Relaxed crystal structures

SrZrB2S6 (R-3), relaxed in r2SCAN:
{"group": "R-3", "cell": {"a": 6.194, "c": 20.48}, "sites": [["Sr", "3a", 0, 0, 0], ["Zr", "3b", 0, 0, 0.5], ["B", "6c", 0, 0, 0.2371], ["S", "18f", 0.2739, -0.035, 0.2419]]}

SrB2Se4 (P21/c), relaxed in r2SCAN:
{"group": "P2_1/c", "cell": {"a": 6.807, "b": 15.037, "c": 6.51, "beta": 109.98}, "sites": [["Sr", "4e", 0.1872, 0.1034, 0.291], ["B", "4e", 0.2711, 0.7269, 0.8291], ["B", "4e", 0.4671, 0.5834, 0.5769], ["Se", "4e", 0.0792, 0.7396, 0.0137], ["Se", "4e", 0.2601, 0.006, 0.8585], ["Se", "4e", 0.375, 0.5973, 0.8443], ["Se", "4e", 0.4646, 0.1969, 0.05]]}

SrB2Se4 (Cccm), relaxed in r2SCAN:
{"group": "Cccm", "cell": {"a": 5.54, "b": 10.719, "c": 10.748}, "sites": [["Sr", "4a", 0, 0, 0.25], ["B", "8l", 0.0003, 0.2536, 0], ["Se", "8k", 0.25, 0.25, 0.1438], ["Se", "8l", 0.2451, 0.894, 0]]}

SrBS2 (C2/m), relaxed in r2SCAN:
{"group": "C2/m", "cell": {"a": 10.803, "b": 6.54, "c": 5.194, "beta": 90.91}, "sites": [["Sr", "4i", 0.1433, 0, 0.2531], ["B", "4i", 0.4457, 0, 0.1193], ["S", "8j", 0.1148, 0.2583, 0.7656]]}

SrB2S4 (Cccm), relaxed in r2SCAN:
{"group": "Cccm", "cell": {"a": 5.201, "b": 10.262, "c": 10.286}, "sites": [["Sr", "4a", 0, 0, 0.25], ["B", "8l", 0.0003, 0.2534, 0], ["S", "8k", 0.25, 0.25, 0.1395], ["S", "8l", 0.2457, 0.8897, 0]]}

Sr3CdB8S16 (P222), relaxed in r2SCAN:
{"group": "P222", "cell": {"a": 5.19, "b": 10.11, "c": 10.127}, "sites": [["Cd", "1a", 0, 0, 0], ["Sr", "1d", 0, 0, 0.5], ["Sr", "1e", 0.5, 0.5, 0], ["Sr", "1h", 0.5, 0.5, 0.5], ["B", "4u", 0.0025, 0.2485, 0.7551], ["B", "4u", 0.4983, 0.7595, 0.7563], ["S", "4u", 0.2491, 0.2419, 0.8968], ["S", "4u", 0.2535, 0.2466, 0.6135], ["S", "4u", 0.241, 0.8967, 0.7597], ["S", "4u", 0.7469, 0.3867, 0.7523]]}

Sr3CdB8S16 (P2), relaxed in r2SCAN:
{"group": "P2", "cell": {"a": 10.161, "b": 5.198, "c": 10.175, "beta": 90.02}, "sites": [["Sr", "1a", 0, -0.0061, 0], ["Sr", "1b", 0, 0, 0.5], ["Sr", "1c", 0.5, 0.4865, 0], ["Cd", "1d", 0.5, 0.7261, 0.5], ["B", "2e", 0.2466, 0.489, 0.7412], ["B", "2e", 0.2522, 0.9959, 0.7423], ["B", "2e", 0.2556, 0.491, 0.2506], ["B", "2e", 0.2607, -0.0026, 0.2487], ["S", "2e", 0.1092, 0.7455, 0.7469], ["S", "2e", 0.1155, 0.2408, 0.2505], ["S", "2e", 0.2505, 0.2434, 0.8843], ["S", "2e", 0.2515, 0.2424, 0.6024], ["S", "2e", 0.2532, 0.7434, 0.1097], ["S", "2e", 0.26, 0.7451, 0.3913], ["S", "2e", 0.3911, 0.7388, 0.7398], ["S", "2e", 0.3976, 0.2477, 0.2519]]}

SrB2S4 (P4/nbm), relaxed in r2SCAN:
{"group": "P4/nbm", "origin": 2, "cell": {"a": 7.255, "c": 5.2}, "sites": [["Sr", "2a", 0.25, 0.25, 0], ["B", "2c", 0.75, 0.25, 0], ["B", "2d", 0.75, 0.25, 0.5], ["S", "8m", 0.6102, 0.3898, 0.2506]]}

SrInBS4 (I222), relaxed in HSEsol:
{"group": "I222", "cell": {"a": 7.237, "b": 7.223, "c": 5.943}, "sites": [["In", "2a", 0, 0, 0], ["Sr", "2b", 0.5, 0, 0], ["B", "2c", 0, 0, 0.5], ["S", "8k", 0.1594, 0.1513, 0.3093]]}

BaSr3B8S16 (P222), relaxed in r2SCAN:
{"group": "P222", "cell": {"a": 5.206, "b": 10.385, "c": 10.411}, "sites": [["Ba", "1a", 0, 0, 0], ["Sr", "1d", 0, 0, 0.5], ["Sr", "1e", 0.5, 0.5, 0], ["Sr", "1h", 0.5, 0.5, 0.5], ["B", "4u", -0.0005, 0.2574, 0.7459], ["B", "4u", 0.501, 0.7486, 0.7452], ["S", "4u", 0.2508, 0.2561, 0.8835], ["S", "4u", 0.2485, 0.2526, 0.608], ["S", "4u", 0.2473, 0.8838, 0.7436], ["S", "4u", 0.7453, 0.3922, 0.7477]]}
